Relaxed point defects in Sn2Ti3O8 (R-3m)

Each is one defect in a periodic cell, named by the atoms that it adds and removes. Nearby atoms may have rearranged, and its site needn't be the most stable one. Unless it was free, the lattice is the bulk crystal's, which may come from another functional.

Sn in place of one O atom (O47Sn13Ti18, charge +3, atomic moments summing to 0.7 μB), loosely relaxed in r2SCAN+rVV10:
78
Lattice="-2.9327 -8.4659 6.5519 -8.7981 1.6932 6.5519 -8.7981 -1.6932 -6.5519" pbc="T T T"
Sn -8.672 -1.686 -4.368
Sn -8.885 -4.892 -2.377
O -13.226 -0.865 -1.227
O -10.284 -5.94 -1.089
O -8.793 -3.266 -1.052
O -10.177 -0.88 -1.061
O -11.728 -3.395 -1.042
O -5.877 -3.354 -0.956
O -7.412 -0.87 -0.982
O -4.367 -0.851 -0.976
Ti -10.309 -7.564 -0.193
Ti -10.256 -2.557 -0.071
Ti -11.749 -5.042 0.016
Ti -5.808 -5.04 0.015
Ti -13.202 -2.509 -0.04
Ti -4.406 -2.507 0.026
Ti -13.217 -7.581 0.066
Ti -7.346 -2.557 0.115
Ti -2.922 0.04 0.159
O -14.673 -1.554 0.79
O -9.965 -9.309 0.966
O -8.69 -7.017 0.982
O -11.646 -6.777 0.97
O -10.321 -4.215 1.016
O -7.315 -4.244 1.022
O -13.131 -4.147 1.019
O -17.555 -1.704 0.984
O -11.756 -1.747 0.982
O -8.857 -1.694 1.036
O -13.206 -9.274 1.1
O -4.503 -4.207 1.081
O -16.176 -4.136 1.105
O -5.898 -1.781 1.107
O -2.951 -1.691 1.065
O -14.614 -6.829 1.155
Sn -8.826 -5.152 2.182
Sn -14.619 -5.007 2.281
Sn -5.889 -0.037 2.325
Sn -11.258 -0.38 2.469
Sn -14.522 -8.509 4.168
Sn -11.705 -3.418 4.409
Sn -5.919 -3.448 4.37
Sn -8.847 -8.38 4.632
O -7.414 0.757 5.226
O -17.604 -6.761 5.31
O -16.075 -4.118 5.268
O -14.645 -6.743 5.39
O -2.93 -6.751 5.523
O -4.342 -4.29 5.548
O -5.876 -1.636 5.489
O -11.726 -6.754 5.635
O -13.258 -4.281 5.554
O -10.231 -4.277 5.645
O -8.842 -1.732 5.589
O -11.756 -1.618 5.571
O -10.408 0.817 5.561
O -5.884 -6.751 5.661
O -8.814 -6.654 5.658
O -7.408 -4.268 5.656
Ti -17.73 -8.575 5.973
Ti -16.088 -5.776 6.004
Ti -11.762 -8.457 6.561
Ti -13.216 -5.94 6.645
Ti -8.875 -3.399 6.64
Ti -7.347 -0.938 6.555
Ti -10.276 -0.827 6.586
Ti -10.301 -5.938 6.749
Ti -7.326 -5.882 6.701
O -14.808 -5.136 7.404
O -13.204 -7.617 7.612
O -10.371 -7.594 7.702
O -7.266 -7.578 7.715
O -11.818 -5.155 7.704
O -8.819 -5.06 7.697
O -10.213 -2.461 7.689
Sn -16.866 -7.193 8.456
Sn -11.76 -3.331 8.862
Sn -11.992 -6.746 10.781

Sn in place of one O atom (O47Sn13Ti18, charge -1, atomic moments summing to 0.6 μB), loosely relaxed in r2SCAN+rVV10:
78
Lattice="-2.9327 -8.4659 6.5519 -8.7981 1.6932 6.5519 -8.7981 -1.6932 -6.5519" pbc="T T T"
Sn -8.806 -1.669 -4.348
Sn -8.821 -4.996 -2.172
O -13.27 -0.891 -1.074
O -4.333 -0.881 -1.089
O -10.332 -5.947 -1.041
O -11.739 -3.391 -0.979
O -5.867 -3.366 -1.03
O -8.809 -3.272 -0.884
O -10.196 -0.887 -0.882
O -7.425 -0.887 -0.872
Ti -4.376 -2.555 -0.051
Ti -10.26 -7.62 -0.022
Ti -11.756 -5.096 0.023
Ti -13.219 -2.552 -0.013
Ti -16.128 -2.52 0.007
Ti -2.94 -0.004 -0.015
Ti -7.286 -2.553 0.083
Ti -10.308 -2.54 0.093
Ti -8.814 0.029 0.148
O -13.261 -9.285 1.015
O -10.2 -9.27 1.031
O -14.665 -6.865 1.042
O -11.739 -6.798 0.995
O -8.791 -6.847 1.026
O -13.169 -4.218 1.036
O -4.431 -4.21 0.973
O -17.599 -1.745 1.049
O -14.683 -1.679 1.006
O -2.917 -1.688 0.987
O -7.207 -4.26 1.06
O -16.195 -4.184 1.063
O -10.373 -4.244 1.106
O -11.875 -1.773 1.081
O -5.737 -1.775 1.057
Sn -14.68 -5.103 2.22
Sn -8.762 -5.083 2.229
Sn -5.876 -0.036 2.244
Sn -11.667 -0.025 2.261
Sn -8.802 -1.679 2.481
Sn -11.659 -3.363 4.283
Sn -5.907 -3.378 4.31
Sn -14.612 -8.513 4.365
Sn -8.875 -8.496 4.378
O -13.26 -4.258 5.429
O -17.602 -6.772 5.528
O -11.711 -6.795 5.548
O -5.876 -6.771 5.524
O -14.667 -6.703 5.456
O -8.802 -6.705 5.501
O -2.929 -6.7 5.483
O -16.083 -4.261 5.463
O -7.393 -4.266 5.511
O -4.346 -4.277 5.503
O -10.169 -4.248 5.488
O -11.684 -1.612 5.464
O -5.906 -1.624 5.496
O -10.321 0.813 5.487
O -7.273 0.817 5.498
O -8.791 -1.688 5.571
Ti -17.579 -8.461 6.549
Ti -13.19 -5.911 6.476
Ti -10.264 -5.909 6.529
Ti -4.397 -5.935 6.493
Ti -14.646 -3.399 6.473
Ti -16.121 -5.93 6.556
Ti -7.329 -5.929 6.57
Ti -8.784 -3.382 6.568
Ti -10.258 -0.835 6.552
O -14.66 -5.064 7.506
O -11.73 -5.11 7.533
O -16.184 -7.576 7.566
O -7.268 -7.593 7.576
O -13.191 -7.45 7.625
O -8.785 -5.067 7.563
O -10.199 -2.495 7.599
O -10.3 -7.49 7.656
Sn -11.747 -3.385 8.743
Sn -11.725 -6.801 10.857

One Sn vacancy (O128Sn31Ti48, charge -2), relaxed in r2SCAN+rVV10:
207
Lattice="11.7308 -6.7728 -6.5519 0 13.5455 -6.5519 11.7308 6.7728 6.5519" pbc="T T T"
O 11.728 4.869 -11.916
O 10.081 7.719 -11.914
O 13.379 7.721 -11.911
Sn 11.726 3.37 -8.823
Sn 8.784 8.465 -8.827
Sn 14.672 8.467 -8.83
O 11.728 5.146 -7.653
O 10.323 7.58 -7.655
O 13.134 7.58 -7.658
O 11.727 0.001 -7.563
O 10.187 2.496 -7.624
O 13.27 2.496 -7.63
O 8.79 5.073 -7.607
O 14.667 5.074 -7.613
O 7.256 7.57 -7.628
O 16.202 7.571 -7.634
O 5.865 10.152 -7.57
O 8.799 10.241 -7.636
O 11.73 10.162 -7.616
O 14.659 10.242 -7.636
O 17.593 10.154 -7.573
Ti 11.729 -1.732 -6.601
Ti 8.805 3.379 -6.598
Ti 14.655 3.379 -6.607
Ti 7.33 5.932 -6.6
Ti 10.264 5.925 -6.62
Ti 13.195 5.925 -6.622
Ti 16.129 5.932 -6.607
Ti 11.73 8.463 -6.622
Ti 17.607 8.472 -6.551
Ti 4.367 11.021 -6.606
Ti 7.315 11.008 -6.555
Ti 10.256 11 -6.611
Ti 13.203 11 -6.611
Ti 16.143 11.009 -6.554
Ti 19.092 11.021 -6.609
Ti 7.331 0.846 -6.548
Ti 10.266 0.829 -6.539
Ti 13.193 0.828 -6.545
Ti 4.4 5.923 -6.549
Ti 5.852 8.472 -6.545
Ti 10.268 -4.291 -6.341
Ti 13.191 -4.291 -6.34
Ti 1.421 11.035 -6.344
Ti 22.038 11.035 -6.346
Ti 2.883 13.566 -6.343
Ti 20.576 13.565 -6.347
O 8.793 1.709 -5.554
O 14.667 1.709 -5.564
O 10.204 4.278 -5.559
O 13.257 4.277 -5.563
O 16.055 4.273 -5.553
O 8.807 6.697 -5.561
O 14.653 6.697 -5.565
O 5.878 6.76 -5.557
O 11.731 6.772 -5.608
O 17.581 6.759 -5.565
O 10.333 9.341 -5.566
O 13.127 9.34 -5.567
O 8.814 11.846 -5.572
O 11.729 11.766 -5.557
O 14.646 11.845 -5.57
O 7.262 -0.789 -5.474
O 10.325 -0.77 -5.492
O 13.136 -0.769 -5.497
O 16.197 -0.787 -5.481
O 5.871 1.632 -5.483
O 17.586 1.633 -5.492
O 11.731 1.651 -5.534
O 4.35 4.267 -5.483
O 7.405 4.274 -5.543
O 19.108 4.268 -5.49
O 2.949 6.682 -5.476
O 20.508 6.683 -5.481
O 4.499 9.325 -5.497
O 7.297 9.333 -5.541
O 16.163 9.331 -5.544
O 18.961 9.323 -5.503
O 2.988 11.817 -5.453
O 5.905 11.758 -5.504
O 17.555 11.757 -5.505
O 20.47 11.817 -5.456
O 7.419 14.416 -5.487
O 10.208 14.41 -5.497
O 13.252 14.41 -5.495
O 16.042 14.416 -5.485
O 8.759 -3.415 -5.422
O 14.7 -3.414 -5.422
O 11.729 -3.325 -5.449
O 1.424 9.291 -5.423
O 22.033 9.291 -5.426
O 4.397 14.434 -5.425
O 19.063 14.433 -5.426
Sn 11.733 3.42 -4.375
Sn 14.634 8.449 -4.38
Sn 8.827 8.451 -4.379
Sn 8.81 -1.629 -4.288
Sn 14.651 -1.625 -4.292
Sn 5.912 3.412 -4.329
Sn 17.545 3.413 -4.336
Sn 2.998 8.443 -4.292
Sn 20.459 8.442 -4.295
Sn 5.922 13.495 -4.297
Sn 11.729 13.486 -4.34
Sn 17.54 13.494 -4.297
Sn 5.821 0.027 -2.174
Sn 17.634 0.028 -2.175
Sn 11.73 0.057 -2.222
Sn 2.934 5.029 -2.169
Sn 20.524 5.034 -2.168
Sn 8.805 5.083 -2.162
Sn 14.656 5.083 -2.162
Sn 5.914 10.128 -2.217
Sn 11.73 10.149 -2.162
Sn 17.548 10.129 -2.211
Sn 8.84 15.253 -2.174
Sn 14.622 15.253 -2.17
O 10.202 -0.864 -1.072
O 13.257 -0.863 -1.069
O 4.355 9.264 -1.065
O 19.103 9.264 -1.054
O 5.883 11.909 -1.063
O 17.576 11.908 -1.055
O 4.336 -0.876 -0.986
O 7.392 -0.868 -1.048
O 16.066 -0.868 -1.047
O 19.121 -0.876 -0.989
O 8.804 1.716 -0.976
O 14.655 1.715 -0.975
O 5.87 1.782 -0.986
O 11.73 1.788 -1.005
O 17.589 1.782 -0.986
O 1.411 4.191 -0.981
O 4.478 4.191 -0.984
O 7.283 4.204 -0.984
O 10.328 4.206 -0.982
O 13.132 4.206 -0.981
O 16.177 4.205 -0.983
O 18.981 4.193 -0.982
O 22.046 4.192 -0.98
O 2.945 6.833 -1.039
O 5.888 6.766 -0.972
O 8.807 6.841 -0.981
O 14.653 6.841 -0.98
O 17.574 6.767 -0.966
O 20.512 6.834 -1.031
O 7.414 9.263 -1.002
O 10.209 9.268 -0.981
O 13.251 9.268 -0.98
O 16.047 9.263 -0.998
O 8.813 11.833 -0.971
O 14.648 11.833 -0.966
O 11.73 11.905 -0.982
O 7.284 14.344 -1.042
O 10.338 14.339 -0.985
O 13.122 14.339 -0.983
O 16.175 14.343 -1.034
O 8.804 16.993 -0.988
O 14.654 16.994 -0.984
O 2.936 1.694 -0.895
O 20.523 1.695 -0.896
O 11.73 6.772 -0.942
O 11.73 16.923 -0.897
Ti 8.798 -0.003 -0.016
Ti 14.661 -0.003 -0.013
Ti 4.398 7.618 -0.007
Ti 7.329 12.695 -0.006
Ti 4.382 2.529 0.065
Ti 7.326 2.541 0.056
Ti 10.261 2.536 0.056
Ti 13.199 2.536 0.057
Ti 16.134 2.541 0.057
Ti 19.078 2.529 0.065
Ti 5.865 5.072 0.057
Ti 11.73 5.077 0.063
Ti 17.594 5.072 0.06
Ti 7.328 7.616 0.058
Ti 10.263 7.618 0.064
Ti 13.197 7.618 0.065
Ti 16.131 7.616 0.061
Ti 8.798 10.16 0.059
Ti 14.662 10.16 0.061
Ti 10.269 12.7 0.058
Ti 13.19 12.7 0.06
Ti 11.73 15.255 0.065
O 8.807 3.309 1.103
O 14.652 3.309 1.104
O 5.892 3.399 1.068
O 11.73 3.383 1.065
O 17.568 3.398 1.069
O 7.272 5.97 1.104
O 10.328 5.962 1.11
O 13.132 5.961 1.11
O 16.187 5.969 1.106
O 11.73 8.39 1.11
O 8.797 8.465 1.067
O 14.662 8.464 1.069
O 10.194 11.033 1.105
O 13.264 11.032 1.106
O 11.729 13.514 1.07
Sn 8.8 5.078 2.281
Sn 14.659 5.077 2.282
Sn 11.729 10.154 2.283
Sn 11.73 6.772 4.513
O 10.214 5.895 5.686
O 13.244 5.896 5.69
O 11.73 8.519 5.692
